Relaxed structures: I41/amd Sn(100) on Pnma Ni2Si(001)

4 cells of Sn(100) on 4 of Ni2Si(001), with [001] along [1-10]; the film is strained by +1.6% and −3.9% in the plane and +0.8% along its normal. The learned potential PET-MAD placed the film on the substrate, for up to three pairs of terminations. DFT then relaxed up to 6 Å on each side of the interface, with the rest of the substrate held and the rest of the film rigid, and the same atoms of each slab alone.

The interface (Ni64Si32Sn32), relaxed in r2SCAN+rVV10:
128
Lattice="3.698 4.9128 0 -11.094 4.9128 0 0 0 38.4" pbc="T T F"
Ni -10.171 4.707 7.369
Ni -6.473 4.707 7.369
Ni -2.775 4.707 7.369
Ni 0.923 4.707 7.369
Si -0.926 0.964 7.852
Si -8.322 5.877 7.852
Si -4.624 5.877 7.852
Si -0.926 5.877 7.852
Ni -4.625 3.278 8.231
Ni -0.927 3.278 8.231
Ni -8.323 8.191 8.231
Ni -4.625 8.191 8.231
Ni -2.775 1.688 9.025
Ni 0.923 1.688 9.025
Ni -6.473 6.601 9.025
Ni -2.775 6.601 9.025
Si -6.472 3.917 9.451
Si -2.774 3.917 9.451
Si 0.924 3.917 9.451
Si -6.472 8.83 9.451
Ni -8.323 5.171 10.14
Ni -4.625 5.171 10.14
Ni -0.927 5.171 10.14
Ni 2.771 5.171 10.14
Ni -4.624 2.707 10.693
Ni -0.926 2.707 10.693
Ni -8.322 7.62 10.693
Ni -4.624 7.62 10.693
Si -2.774 1.476 11.331
Si 0.924 1.476 11.331
Si -6.472 6.389 11.331
Si -2.774 6.389 11.331
Ni -6.473 4.104 11.724
Ni -2.775 4.104 11.724
Ni 0.923 4.104 11.724
Ni -6.473 9.017 11.724
Ni -0.924 0.84 12.557
Ni -8.32 5.753 12.557
Ni -4.623 5.753 12.557
Ni -0.925 5.753 12.557
Si -4.622 3.483 12.937
Si -0.924 3.483 12.937
Si -8.32 8.396 12.937
Si -4.623 8.396 12.937
Ni -2.774 2.246 13.584
Ni 0.924 2.246 13.584
Ni -6.472 7.159 13.584
Ni -2.774 7.159 13.584
Ni -10.169 4.702 14.192
Ni -6.471 4.702 14.192
Ni -2.773 4.702 14.192
Ni 0.924 4.702 14.192
Si -0.924 1.026 14.838
Si -8.32 5.939 14.838
Si -4.622 5.939 14.838
Si -0.924 5.939 14.838
Ni -4.622 3.296 15.205
Ni -0.921 3.296 15.206
Ni -8.319 8.209 15.197
Ni -4.622 8.213 15.196
Ni -2.771 1.595 16.07
Ni 0.923 1.6 16.073
Ni -6.473 6.517 16.06
Ni -2.77 6.519 16.052
Si -6.472 3.884 16.43
Si -2.771 3.87 16.432
Si 0.932 3.887 16.425
Si -6.468 8.805 16.421
Ni -8.316 5.112 17.106
Ni -4.615 5.105 17.081
Ni -0.922 5.101 17.086
Ni 2.78 5.109 17.106
Ni -4.629 2.642 17.633
Ni -0.918 2.637 17.636
Ni -8.32 7.552 17.606
Ni -4.621 7.552 17.593
Si -2.781 6.308 18.32
Si -2.757 1.465 18.384
Si 0.929 1.472 18.391
Si -6.479 6.363 18.358
Ni -6.45 4.109 18.74
Ni -2.769 4.07 18.742
Ni 0.936 4.096 18.733
Ni -6.471 9.017 18.734
Ni -0.905 0.822 19.636
Ni -4.636 5.741 19.584
Ni -0.917 5.756 19.558
Ni -8.331 5.746 19.651
Si -4.633 8.24 19.745
Si -4.566 3.364 19.843
Si -0.926 3.393 19.81
Si -8.3 8.227 19.776
Ni -2.754 7.199 20.482
Ni -2.755 2.259 20.701
Ni 0.947 2.374 20.691
Ni -6.435 7.168 20.654
Sn -6.568 4.643 21.633
Sn -10.109 4.766 21.644
Sn 1.528 4.892 21.93
Sn -1.333 5.867 22.165
Sn -4.439 6.726 22.341
Sn -0.818 2.812 22.534
Sn -8.237 7.062 22.591
Sn -3.697 3.737 22.696
Sn -1.031 6.672 25.133
Sn 1.474 5.033 25.238
Sn -9.297 5.418 25.22
Sn -6.741 3.95 25.346
Sn -4.914 6.401 25.316
Sn -0.356 2.539 25.44
Sn -2.836 4.215 25.525
Sn -7.432 7.967 25.459
Sn -1.513 1.055 28.287
Sn -3.542 3.263 28.282
Sn 0.336 3.511 28.287
Sn -10.014 4.491 28.282
Sn -6.135 4.74 28.287
Sn -1.694 5.719 28.282
Sn -8.165 6.948 28.282
Sn -4.287 7.196 28.287
Sn -0.401 2.527 31.083
Sn -6.873 3.755 31.083
Sn -2.836 4.214 31.09
Sn 1.448 4.983 31.083
Sn -9.308 5.442 31.09
Sn -5.024 6.212 31.083
Sn -0.987 6.67 31.09
Sn -7.459 7.899 31.09

The strained slab of I41/amd Sn(100) alone (Sn32), relaxed in r2SCAN+rVV10:
32
Lattice="3.698 4.9128 0 -11.094 4.9128 0 0 0 21.6" pbc="T T F"
Sn -3.719 3.073 6.535
Sn -1.87 5.529 6.536
Sn -8.342 6.757 6.539
Sn -6.493 9.213 6.538
Sn -1.436 1.191 6.552
Sn 0.413 3.647 6.552
Sn -6.057 4.878 6.553
Sn -4.208 7.335 6.553
Sn -0.416 2.544 9.334
Sn -6.889 3.77 9.335
Sn -2.915 4.146 9.326
Sn 1.432 5 9.334
Sn -9.385 5.377 9.327
Sn -5.04 6.227 9.335
Sn -1.066 6.603 9.327
Sn -7.536 7.834 9.329
Sn -1.571 1.018 12.283
Sn -3.6 3.226 12.278
Sn 0.278 3.475 12.283
Sn -6.193 4.703 12.283
Sn -1.752 5.683 12.278
Sn -8.223 6.911 12.278
Sn -4.344 7.159 12.283
Sn -6.374 9.367 12.278
Sn -0.459 2.49 15.079
Sn -6.931 3.718 15.079
Sn -2.894 4.177 15.086
Sn 1.39 4.947 15.079
Sn -9.365 5.405 15.086
Sn -5.082 6.175 15.079
Sn -1.045 6.634 15.086
Sn -7.516 7.862 15.086

The interface (Ni64Si32Sn32), relaxed in r2SCAN+rVV10:
128
Lattice="3.698 4.9128 0 -11.094 4.9128 0 0 0 38.4" pbc="T T F"
Ni -2.773 1.605 7.361
Ni 0.925 1.605 7.361
Ni -6.471 6.518 7.361
Ni -2.773 6.518 7.361
Si -6.471 3.96 7.571
Si -2.773 3.96 7.571
Si 0.925 3.96 7.571
Si -6.471 8.873 7.571
Ni -8.322 5.164 8.3
Ni -4.624 5.164 8.3
Ni -0.926 5.164 8.3
Ni 2.772 5.164 8.3
Ni -4.623 2.745 8.664
Ni -0.925 2.745 8.664
Ni -8.321 7.658 8.664
Ni -4.623 7.658 8.664
Si -2.772 1.534 9.53
Si 0.926 1.534 9.53
Si -6.47 6.447 9.53
Si -2.772 6.447 9.53
Ni -6.472 4.099 9.87
Ni -2.774 4.099 9.87
Ni 0.924 4.099 9.87
Ni -6.472 9.011 9.87
Ni -0.923 0.856 10.702
Ni -8.319 5.769 10.702
Ni -4.621 5.769 10.702
Ni -0.923 5.769 10.702
Si -4.621 3.45 11.032
Si -0.923 3.45 11.032
Si -8.319 8.362 11.032
Si -4.621 8.362 11.032
Ni -2.773 2.253 11.755
Ni 0.925 2.253 11.755
Ni -6.471 7.166 11.755
Ni -2.773 7.166 11.755
Ni -10.169 4.702 12.317
Ni -6.471 4.702 12.317
Ni -2.773 4.702 12.317
Ni 0.924 4.702 12.317
Si -0.924 1.026 12.963
Si -8.32 5.939 12.963
Si -4.622 5.939 12.963
Si -0.924 5.939 12.963
Ni -4.623 3.296 13.344
Ni -0.924 3.296 13.344
Ni -8.32 8.209 13.344
Ni -4.623 8.209 13.344
Ni -2.774 1.616 14.181
Ni 0.924 1.616 14.181
Ni -6.471 6.529 14.181
Ni -2.774 6.529 14.181
Si -6.471 3.886 14.561
Si -2.773 3.886 14.561
Si 0.924 3.886 14.561
Si -6.472 8.799 14.561
Ni -8.32 5.118 15.192
Ni -4.622 5.118 15.187
Ni -0.923 5.118 15.188
Ni 2.775 5.118 15.19
Ni -4.625 2.662 15.811
Ni -0.923 2.661 15.81
Ni -8.319 7.575 15.815
Ni -4.624 7.576 15.817
Si -2.772 1.428 16.467
Si 0.926 1.425 16.465
Si -6.474 6.338 16.465
Si -2.775 6.338 16.46
Ni -2.774 4.045 16.842
Ni 0.926 4.045 16.846
Ni -6.475 4.047 16.852
Ni -6.474 8.96 16.855
Ni -0.922 0.814 17.634
Ni -8.322 5.728 17.639
Ni -4.623 5.72 17.627
Ni -0.927 5.727 17.629
Si -4.63 3.438 18.093
Si -0.929 3.445 18.096
Si -8.319 8.366 18.116
Si -4.622 8.362 18.108
Ni -6.469 7.098 18.742
Ni -2.777 2.175 18.753
Ni 0.921 2.187 18.752
Ni -2.781 7.08 18.753
Ni -2.795 4.643 19.274
Ni -10.128 4.671 19.313
Ni -6.504 4.673 19.298
Ni 0.915 4.674 19.266
Si -0.913 0.988 19.899
Si -4.638 5.879 19.886
Si -0.948 5.883 19.894
Si -8.314 5.985 19.898
Ni -4.683 3.203 20.37
Ni -0.928 3.233 20.383
Ni -4.596 8.101 20.399
Ni -8.317 8.246 20.413
Sn -2.818 4.142 21.877
Sn -6.488 4.388 21.922
Sn 0.907 4.492 21.881
Sn -6.414 9.117 21.94
Sn -0.635 1.909 22.623
Sn -4.414 6.677 22.572
Sn -1.119 6.717 22.628
Sn -8.489 6.806 22.561
Sn -3.51 3.249 25.083
Sn -6.402 9.217 25.18
Sn 0.46 3.605 25.26
Sn -6.129 4.663 25.319
Sn -1.423 1.157 25.429
Sn -4.268 7.191 25.431
Sn -1.707 5.638 25.5
Sn -8.232 6.763 25.462
Sn -0.278 2.653 28.301
Sn -6.749 3.882 28.301
Sn -2.871 4.13 28.306
Sn 1.571 5.11 28.301
Sn -9.342 5.358 28.306
Sn -4.9 6.338 28.301
Sn -1.022 6.586 28.306
Sn -7.493 7.815 28.306
Sn -1.42 1.148 31.108
Sn -3.608 3.146 31.102
Sn 0.429 3.604 31.108
Sn -6.043 4.833 31.108
Sn -1.759 5.602 31.102
Sn -8.23 6.83 31.102
Sn -4.194 7.289 31.108
Sn -6.382 9.287 31.102

The interface (Ni64Si32Sn32), relaxed in r2SCAN+rVV10:
128
Lattice="3.698 4.9128 0 -11.094 4.9128 0 0 0 38.4" pbc="T T F"
Ni -8.32 5.027 7.293
Ni -4.622 5.027 7.293
Ni -0.924 5.027 7.293
Ni 2.774 5.027 7.293
Ni -4.623 2.608 7.751
Ni -0.926 2.608 7.751
Ni -8.321 7.521 7.751
Ni -4.624 7.521 7.751
Si -2.774 1.34 8.067
Si 0.924 1.34 8.067
Si -6.472 6.253 8.067
Si -2.774 6.253 8.067
Ni -6.472 4.005 8.611
Ni -2.774 4.005 8.611
Ni 0.924 4.005 8.611
Ni -6.472 8.918 8.611
Ni -0.925 0.775 9.546
Ni -8.321 5.688 9.546
Ni -4.623 5.688 9.546
Ni -0.925 5.688 9.546
Si -4.622 3.423 9.858
Si -0.924 3.423 9.858
Si -8.319 8.336 9.858
Si -4.622 8.336 9.858
Ni -2.773 2.183 10.509
Ni 0.925 2.183 10.509
Ni -6.471 7.096 10.509
Ni -2.773 7.096 10.509
Ni -10.171 4.636 11.097
Ni -6.473 4.636 11.097
Ni -2.775 4.636 11.097
Ni 0.923 4.636 11.097
Si -0.924 0.968 11.775
Si -8.32 5.88 11.775
Si -4.622 5.88 11.775
Si -0.924 5.88 11.775
Ni -4.623 3.257 12.139
Ni -0.925 3.257 12.139
Ni -8.321 8.17 12.139
Ni -4.623 8.17 12.139
Ni -2.774 1.616 12.969
Ni 0.924 1.616 12.969
Ni -6.471 6.529 12.969
Ni -2.774 6.529 12.969
Si -6.471 3.886 13.349
Si -2.773 3.886 13.349
Si 0.924 3.886 13.349
Si -6.472 8.799 13.349
Ni -8.32 5.123 13.996
Ni -4.623 5.123 13.996
Ni -0.925 5.123 13.996
Ni 2.773 5.123 13.996
Ni -4.623 2.667 14.603
Ni -0.924 2.667 14.603
Ni -8.32 7.58 14.603
Ni -4.623 7.58 14.603
Si -2.771 1.437 15.254
Si 0.921 1.437 15.252
Si -6.47 6.35 15.252
Si -2.776 6.349 15.254
Ni -6.471 4.072 15.621
Ni -2.779 4.075 15.621
Ni 0.931 4.073 15.622
Ni -6.479 8.986 15.622
Ni -0.924 0.859 16.483
Ni -8.322 5.755 16.457
Ni -4.626 5.765 16.481
Ni -0.923 5.756 16.463
Si -4.626 3.472 16.847
Si -0.923 3.465 16.834
Si -4.625 8.375 16.836
Si -8.317 8.393 16.859
Ni -2.785 2.244 17.519
Ni 0.938 2.246 17.52
Ni -2.771 7.148 17.52
Ni -6.483 7.152 17.52
Ni -10.131 4.707 18.049
Ni -6.511 4.701 18.047
Ni -2.743 4.704 18.045
Ni 0.916 4.708 18.052
Si -8.318 5.941 18.735
Si -0.908 0.908 18.793
Si -4.629 5.783 18.789
Si -0.916 5.896 18.754
Ni -4.63 3.245 19.191
Ni -0.912 3.174 19.152
Ni -4.628 8.037 19.157
Ni -8.311 8.198 19.223
Ni -2.771 1.553 20.044
Ni 0.955 1.575 20.035
Ni -6.49 6.45 20.047
Ni -2.765 6.426 20.049
Si -6.522 4.022 20.156
Si -2.744 4.038 20.167
Si 0.887 4.084 20.195
Si -6.406 8.98 20.174
Sn -0.918 2.511 21.844
Sn -4.643 2.776 21.878
Sn -4.632 7.32 21.868
Sn -8.285 7.857 21.949
Sn -6.803 5.202 22.515
Sn -9.866 5.303 22.524
Sn -2.584 5.167 22.619
Sn 0.721 5.255 22.657
Sn -1.764 1.655 25.417
Sn -10.376 4.92 25.439
Sn -6.368 5.359 25.434
Sn -3.97 3.592 25.506
Sn 0.081 4.053 25.54
Sn -2.123 6.074 25.537
Sn -8.515 7.418 25.531
Sn -4.534 7.784 25.51
Sn -0.602 3.174 28.396
Sn -7.073 4.402 28.396
Sn -3.194 4.651 28.401
Sn 1.247 5.63 28.396
Sn -9.666 5.879 28.401
Sn -5.224 6.859 28.396
Sn -1.345 7.107 28.401
Sn -7.817 8.335 28.401
Sn -1.744 1.669 31.204
Sn -3.932 3.666 31.198
Sn 0.105 4.125 31.204
Sn -10.403 4.894 31.198
Sn -6.367 5.353 31.204
Sn -2.083 6.123 31.198
Sn -8.554 7.351 31.198
Sn -4.518 7.81 31.204
